Relaxed structures: P42/mnm MoO2(101) on Cmcm CrB(021)

2 cells of MoO2(101) on 4 of CrB(021), with [10-1] along [100]; the film is strained by +3.6% and −1.1% in the plane and −0.6% along its normal. The learned potential PET-MAD placed the film on the substrate, for up to three pairs of terminations. DFT then relaxed up to 6 Å on each side of the interface, with the rest of the substrate held and the rest of the film rigid, and the same atoms of each slab alone.

The interface (40 B, 40 Cr, 20 Mo and 40 O atoms), relaxed in r2SCAN+rVV10:
140
Lattice="-5.8094 0 0 0 -9.7106 0 0 0 35.84" pbc="T T F"
B -2.905 -5.841 6.636
B -0.001 -5.841 6.636
B -4.358 -0.986 6.636
B -1.453 -0.986 6.636
B -2.906 -7.526 6.957
B -0.001 -7.526 6.957
B -4.358 -2.671 6.957
B -1.453 -2.671 6.957
Cr -4.356 -8.975 7.693
Cr -1.451 -8.975 7.693
Cr -5.808 -4.119 7.693
Cr -2.903 -4.119 7.693
Cr -4.356 -6.312 7.939
Cr -1.451 -6.312 7.939
Cr -5.808 -1.457 7.939
Cr -2.903 -1.457 7.939
B -2.905 -7.693 8.691
B 0 -7.693 8.691
B -4.357 -2.838 8.691
B -1.452 -2.838 8.691
B -2.905 -9.356 9.213
B -0.001 -9.356 9.213
B -4.357 -4.501 9.213
B -1.453 -4.501 9.213
Cr -5.808 -5.861 10.04
Cr -2.904 -5.861 10.04
Cr -4.356 -1.005 10.04
Cr -1.451 -1.005 10.04
Cr -4.356 -8.04 10.227
Cr -1.451 -8.04 10.227
Cr -5.808 -3.185 10.227
Cr -2.904 -3.185 10.227
B -2.905 -9.4 10.999
B -0.001 -9.4 10.999
B -4.358 -4.545 10.999
B -1.453 -4.545 10.999
B -4.357 -6.225 11.552
B -1.452 -6.225 11.552
B -2.905 -1.37 11.552
B 0 -1.37 11.552
Cr -2.905 -7.592 12.341
Cr 0 -7.592 12.341
Cr -4.357 -2.737 12.341
Cr -1.452 -2.737 12.341
Cr -5.804 -4.897 12.526
Cr -2.899 -4.898 12.528
Cr -4.362 -0.042 12.528
Cr -1.459 -0.037 12.531
B -4.351 -6.273 13.316
B -1.454 -6.271 13.32
B -2.905 -1.419 13.312
B -0.005 -1.42 13.315
B -4.359 -7.959 13.888
B -1.46 -7.95 13.882
B -2.894 -3.106 13.869
B -0.002 -3.108 13.883
Cr -2.921 -9.327 14.644
Cr -0.028 -9.316 14.651
Cr -4.338 -4.474 14.676
Cr -1.44 -4.48 14.677
Cr -5.788 -6.615 14.824
Cr -4.366 -1.753 14.832
Cr -2.912 -6.619 14.874
Cr -1.445 -1.752 14.9
B -1.504 -8.024 15.643
B -2.842 -3.192 15.603
B -5.799 -3.146 15.649
B -4.378 -8.016 15.662
B -4.396 -9.702 16.27
B -1.508 -9.665 16.32
B -5.769 -4.8 16.251
B -2.874 -4.848 16.306
Cr -2.951 -1.35 16.845
Cr -1.363 -6.173 16.852
Cr -0.058 -1.313 16.913
Cr -4.338 -6.172 17.013
Cr -2.993 -8.367 17.138
Cr -0.045 -8.329 17.079
Cr -4.282 -3.431 17.065
Cr -1.419 -3.462 17.189
O -0.221 -6.8 18.298
O -3.076 -2.571 18.351
O -3.451 -7.148 18.532
O -0.497 -2.23 18.517
Mo -2.041 -5.779 19.022
Mo -1.882 -0.867 18.961
Mo -4.779 -8.506 19.153
Mo -4.938 -3.664 19.19
O -3.624 -0.184 19.815
O -0.723 -9.254 19.863
O -3.607 -4.892 19.894
O -0.728 -4.533 19.882
O -4.904 -7.313 20.848
O -1.974 -6.901 20.83
O -4.872 -2.455 20.844
O -1.983 -2.028 20.843
Mo -0.785 -8.267 21.645
Mo -0.798 -3.414 21.639
Mo -3.674 -5.931 21.657
Mo -3.66 -1.09 21.654
O -5.245 -9.667 22.19
O -2.353 -9.402 22.188
O -5.25 -4.802 22.204
O -2.352 -4.555 22.207
O -0.348 -2.37 23.247
O -0.346 -7.228 23.259
O -3.249 -6.99 23.258
O -3.248 -2.132 23.267
Mo -1.93 -8.318 23.825
Mo -4.836 -5.89 23.827
Mo -1.93 -3.462 23.825
Mo -4.836 -1.035 23.827
O -3.61 -9.322 24.555
O -0.706 -4.897 24.553
O -3.61 -4.466 24.555
O -0.706 -0.042 24.553
O -1.97 -7.312 25.587
O -4.875 -6.906 25.586
O -1.97 -2.457 25.587
O -4.875 -2.05 25.586
Mo -3.657 -8.259 26.339
Mo -0.751 -5.961 26.336
Mo -3.657 -3.404 26.339
Mo -0.751 -1.105 26.336
O -2.331 -9.655 26.894
O -5.234 -9.419 26.891
O -2.331 -4.8 26.894
O -5.234 -4.564 26.891
O -3.288 -7.213 28.028
O -0.384 -7.005 28.027
O -3.288 -2.358 28.028
O -0.384 -2.15 28.027
Mo -4.815 -8.496 28.498
Mo -1.909 -5.726 28.5
Mo -4.815 -3.641 28.498
Mo -1.909 -0.87 28.5
O -3.524 -9.625 29.219
O -0.617 -9.449 29.216
O -3.524 -4.77 29.219
O -0.617 -4.593 29.216

The strained slab of P42/mnm MoO2(101) alone (20 Mo and 40 O atoms), relaxed in r2SCAN+rVV10:
60
Lattice="-5.8094 0 0 0 -9.7106 0 0 0 24" pbc="T T F"
O -3.301 -7.107 6.734
O -0.397 -7.064 6.734
O -3.301 -2.251 6.734
O -0.397 -2.209 6.734
Mo -4.728 -8.161 7.287
Mo -1.823 -6.01 7.287
Mo -4.727 -3.305 7.287
Mo -1.823 -1.155 7.287
O -3.782 -9.665 7.922
O -0.877 -9.361 7.922
O -3.782 -4.81 7.922
O -0.878 -4.505 7.922
O -4.941 -7.278 8.996
O -2.037 -6.892 8.996
O -4.941 -2.423 8.995
O -2.038 -2.037 8.995
Mo -0.804 -8.308 9.758
Mo -3.709 -5.862 9.759
Mo -0.804 -3.453 9.758
Mo -3.709 -1.007 9.759
O -5.313 -9.649 10.3
O -2.409 -9.377 10.3
O -5.313 -4.794 10.301
O -2.408 -4.521 10.3
O -0.375 -7.217 11.356
O -3.279 -6.954 11.357
O -0.375 -2.361 11.357
O -3.279 -2.099 11.357
Mo -1.964 -8.298 11.928
Mo -4.87 -5.87 11.931
Mo -1.964 -3.442 11.928
Mo -4.87 -1.015 11.931
O -3.645 -9.302 12.658
O -0.74 -4.877 12.657
O -3.645 -4.446 12.658
O -0.74 -0.022 12.657
O -2.004 -7.293 13.69
O -4.909 -6.886 13.689
O -2.004 -2.437 13.69
O -4.909 -2.03 13.689
Mo -3.692 -8.239 14.443
Mo -0.785 -5.941 14.44
Mo -3.692 -3.384 14.443
Mo -0.785 -1.085 14.44
O -2.365 -9.635 14.998
O -5.268 -9.4 14.994
O -2.365 -4.78 14.998
O -5.268 -4.544 14.994
O -3.323 -7.194 16.132
O -0.418 -6.985 16.131
O -3.323 -2.338 16.132
O -0.418 -2.13 16.131
Mo -4.849 -8.476 16.602
Mo -1.944 -5.706 16.604
Mo -4.849 -3.621 16.602
Mo -1.944 -0.851 16.604
O -3.558 -9.605 17.322
O -0.652 -9.429 17.32
O -3.558 -4.75 17.322
O -0.652 -4.574 17.32

The interface (40 B, 40 Cr, 20 Mo and 40 O atoms), relaxed in r2SCAN+rVV10:
140
Lattice="-5.8094 0 0 0 -9.7106 0 0 0 35.84" pbc="T T F"
B -2.905 -7.564 6.63
B -0.001 -7.564 6.63
B -4.357 -2.709 6.63
B -1.453 -2.709 6.63
Cr -4.357 -8.967 7.344
Cr -1.452 -8.967 7.344
Cr -2.905 -4.111 7.344
Cr 0 -4.111 7.344
Cr -4.357 -6.316 7.526
Cr -1.452 -6.316 7.526
Cr -2.904 -1.46 7.526
Cr 0 -1.46 7.526
B -2.905 -7.647 8.335
B 0 -7.647 8.335
B -4.357 -2.792 8.335
B -1.452 -2.792 8.335
B -2.905 -9.339 8.841
B -0.001 -9.339 8.841
B -4.358 -4.484 8.841
B -1.453 -4.484 8.841
Cr -2.905 -5.857 9.625
Cr 0 -5.857 9.625
Cr -4.357 -1.001 9.625
Cr -1.452 -1.001 9.625
Cr -4.357 -8.04 9.846
Cr -1.452 -8.04 9.846
Cr -2.905 -3.185 9.846
Cr 0 -3.185 9.846
B -2.906 -9.403 10.614
B -0.001 -9.403 10.614
B -4.358 -4.548 10.614
B -1.453 -4.548 10.614
B -4.358 -6.228 11.162
B -1.453 -6.228 11.162
B -2.906 -1.373 11.162
B -0.001 -1.373 11.162
Cr -2.905 -7.592 11.951
Cr 0 -7.592 11.951
Cr -4.357 -2.737 11.951
Cr -1.452 -2.737 11.951
Cr -2.905 -4.907 12.143
Cr 0 -4.907 12.143
Cr -4.357 -0.052 12.143
Cr -1.452 -0.052 12.143
B -4.359 -6.275 12.938
B -1.457 -6.277 12.937
B -5.805 -1.419 12.931
B -2.902 -1.417 12.934
B -4.35 -7.95 13.494
B -1.443 -7.949 13.491
B -2.909 -3.092 13.485
B -0.011 -3.091 13.485
Cr -5.781 -9.321 14.238
Cr -1.481 -4.459 14.237
Cr -4.381 -4.446 14.24
Cr -2.882 -9.307 14.261
Cr -5.806 -6.642 14.481
Cr -2.921 -6.636 14.472
Cr -4.338 -1.782 14.468
Cr -1.456 -1.781 14.479
B -0.066 -3.159 15.239
B -4.321 -8.01 15.272
B -1.388 -8.013 15.251
B -2.936 -3.172 15.253
B -2.973 -4.881 15.779
B -0.064 -4.865 15.761
B -4.298 -0.01 15.79
B -1.383 -0.003 15.777
Cr -1.568 -6.229 16.638
Cr -5.686 -1.361 16.621
Cr -2.788 -1.352 16.597
Cr -4.508 -6.204 16.703
Cr -4.455 -3.504 16.739
Cr -5.691 -8.374 16.805
Cr -2.799 -8.383 16.765
Cr -1.601 -3.545 16.846
B -0.099 -4.842 17.443
B -3.021 -4.97 17.486
B -4.238 -0.091 17.5
B -1.354 -0.047 17.468
O -5.058 -2.358 18.336
O -2.134 -2.37 18.343
O -2.154 -7.309 18.381
O -5.069 -7.214 18.359
Mo -0.834 -5.898 19.033
Mo -3.624 -3.673 19.028
Mo -3.569 -8.549 19.085
Mo -0.51 -1.018 19.069
O -2.279 -4.959 19.949
O -5.179 -4.57 19.89
O -2.357 -0.112 19.904
O -5.274 -9.396 19.969
O -0.782 -2.156 20.843
O -3.673 -7.366 20.901
O -0.751 -7.003 20.881
O -3.663 -2.508 20.88
Mo -5.345 -8.339 21.688
Mo -2.434 -6.024 21.681
Mo -5.33 -3.513 21.659
Mo -2.442 -1.169 21.654
O -1.087 -9.501 22.239
O -3.985 -4.868 22.243
O -1.076 -4.655 22.246
O -3.983 -0.013 22.248
O -4.915 -7.294 23.299
O -2.013 -7.076 23.288
O -4.916 -2.447 23.272
O -2.008 -2.22 23.276
Mo -0.681 -8.401 23.855
Mo -3.587 -5.974 23.857
Mo -0.681 -3.546 23.855
Mo -3.587 -1.118 23.857
O -2.362 -9.405 24.584
O -5.266 -4.981 24.583
O -2.362 -4.55 24.584
O -5.266 -0.126 24.583
O -0.721 -7.396 25.617
O -3.626 -6.989 25.615
O -0.721 -2.541 25.617
O -3.626 -2.134 25.615
Mo -2.409 -8.342 26.369
Mo -5.312 -6.044 26.366
Mo -2.409 -3.487 26.369
Mo -5.312 -1.189 26.366
O -3.985 -9.503 26.92
O -1.082 -4.884 26.924
O -3.985 -4.648 26.92
O -1.082 -0.029 26.924
O -2.039 -7.297 28.058
O -4.944 -7.089 28.057
O -2.039 -2.442 28.058
O -4.944 -2.234 28.057
Mo -3.566 -8.58 28.528
Mo -0.661 -5.809 28.53
Mo -3.566 -3.725 28.528
Mo -0.661 -0.954 28.53
O -2.275 -9.709 29.248
O -5.178 -9.533 29.246
O -2.275 -4.853 29.248
O -5.178 -4.677 29.246

The interface (40 B, 40 Cr, 20 Mo and 40 O atoms), relaxed in r2SCAN+rVV10:
140
Lattice="-5.8094 0 0 0 -9.7106 0 0 0 35.84" pbc="T T F"
Cr -4.359 -7.422 6.785
Cr -1.454 -7.422 6.785
Cr -2.906 -2.567 6.785
Cr -0.002 -2.567 6.785
Cr -5.808 -9.363 7.001
Cr -2.904 -9.363 7.001
Cr -4.356 -4.508 7.001
Cr -1.451 -4.508 7.001
B -2.905 -5.962 7.473
B 0 -5.962 7.473
B -4.357 -1.107 7.473
B -1.452 -1.107 7.473
B -2.906 -7.577 8.222
B -0.001 -7.577 8.222
B -4.358 -2.722 8.222
B -1.453 -2.722 8.222
Cr -4.357 -9.011 8.963
Cr -1.452 -9.011 8.963
Cr -2.904 -4.156 8.963
Cr 0 -4.156 8.963
Cr -4.357 -6.299 9.172
Cr -1.452 -6.299 9.172
Cr -2.905 -1.444 9.172
Cr 0 -1.444 9.172
B -2.905 -7.651 9.978
B -0.001 -7.651 9.978
B -4.358 -2.796 9.978
B -1.453 -2.796 9.978
B -2.905 -9.351 10.523
B 0 -9.351 10.523
B -4.357 -4.495 10.523
B -1.453 -4.495 10.523
Cr -2.905 -5.862 11.305
Cr 0 -5.862 11.305
Cr -4.357 -1.007 11.305
Cr -1.452 -1.007 11.305
Cr -4.357 -8.032 11.497
Cr -1.452 -8.032 11.497
Cr -2.905 -3.176 11.497
Cr 0 -3.176 11.497
B -2.905 -9.399 12.286
B 0 -9.399 12.286
B -4.357 -4.544 12.286
B -1.452 -4.544 12.286
B -4.356 -6.228 12.833
B -1.449 -6.224 12.837
B -2.908 -1.374 12.854
B -0.003 -1.372 12.857
Cr -2.889 -7.599 13.628
Cr 0 -7.596 13.623
Cr -4.369 -2.739 13.643
Cr -1.468 -2.743 13.649
Cr -5.804 -4.895 13.812
Cr -2.914 -4.9 13.809
Cr -4.355 -0.052 13.816
Cr -1.447 -0.06 13.827
B -4.369 -6.271 14.596
B -1.431 -6.27 14.602
B -2.931 -1.414 14.642
B 0 -1.42 14.654
B -4.35 -7.946 15.121
B -1.411 -7.934 15.18
B -2.944 -3.075 15.205
B -0.017 -3.085 15.2
Cr -5.761 -9.306 15.93
Cr -2.849 -9.274 15.922
Cr -4.35 -4.445 15.87
Cr -1.524 -4.438 15.882
Cr -2.905 -6.641 16.049
Cr -5.799 -6.624 16.113
Cr -1.52 -1.79 16.135
Cr -4.371 -1.812 16.218
B -4.389 -8.036 16.841
B -1.388 -8.041 16.958
B -2.915 -3.19 17.038
B -0.055 -3.232 16.953
B -2.806 -4.974 17.415
B -4.224 -0.059 17.433
B -1.335 -0.076 17.407
B -0.509 -4.836 17.486
O -5.788 -5.556 18.436
Mo -3.142 -7.492 18.481
Mo -4.582 -3.834 18.607
O -3.081 -5.419 18.68
Mo -2.634 -1.678 18.745
O -1.037 -0.432 18.71
O -3.888 -9.61 18.786
Mo -5.669 -8.478 18.85
O -1.559 -7.767 19.705
O -1.634 -2.836 19.712
O -4.267 -2.285 19.688
O -4.505 -7.184 19.89
O -5.588 -9.487 20.823
O -5.461 -4.604 20.805
O -2.654 -0.304 20.939
O -2.648 -5.063 21.041
Mo -4.399 -6.034 21.54
Mo -1.464 -3.786 21.467
Mo -1.511 -8.635 21.553
Mo -4.377 -1.172 21.552
O -3.049 -7.472 22.115
O -0.174 -7.139 22.107
O -3.029 -2.623 22.128
O -0.14 -2.296 22.095
O -1.036 -9.6 23.215
O -3.941 -5.021 23.222
O -1.032 -4.718 23.195
O -3.95 -0.159 23.183
Mo -2.639 -8.524 23.744
Mo -5.543 -6.097 23.742
Mo -2.639 -3.669 23.744
Mo -5.543 -1.241 23.742
O -4.319 -7.532 24.47
O -1.414 -7.101 24.471
O -4.319 -2.676 24.47
O -1.414 -2.245 24.471
O -2.678 -9.54 25.502
O -5.583 -5.092 25.503
O -2.678 -4.685 25.502
O -5.583 -0.236 25.503
Mo -4.364 -8.595 26.253
Mo -1.461 -6.038 26.256
Mo -4.364 -3.74 26.253
Mo -1.461 -1.183 26.256
O -0.134 -7.434 26.811
O -3.037 -7.199 26.807
O -0.134 -2.579 26.811
O -3.037 -2.343 26.807
O -3.997 -9.64 27.944
O -1.092 -4.993 27.945
O -3.997 -4.785 27.944
O -1.092 -0.137 27.945
Mo -5.522 -8.36 28.417
Mo -2.618 -6.275 28.415
Mo -5.522 -3.505 28.417
Mo -2.618 -1.42 28.415
O -1.327 -7.404 29.135
O -4.23 -7.228 29.133
O -1.327 -2.549 29.135
O -4.23 -2.373 29.133
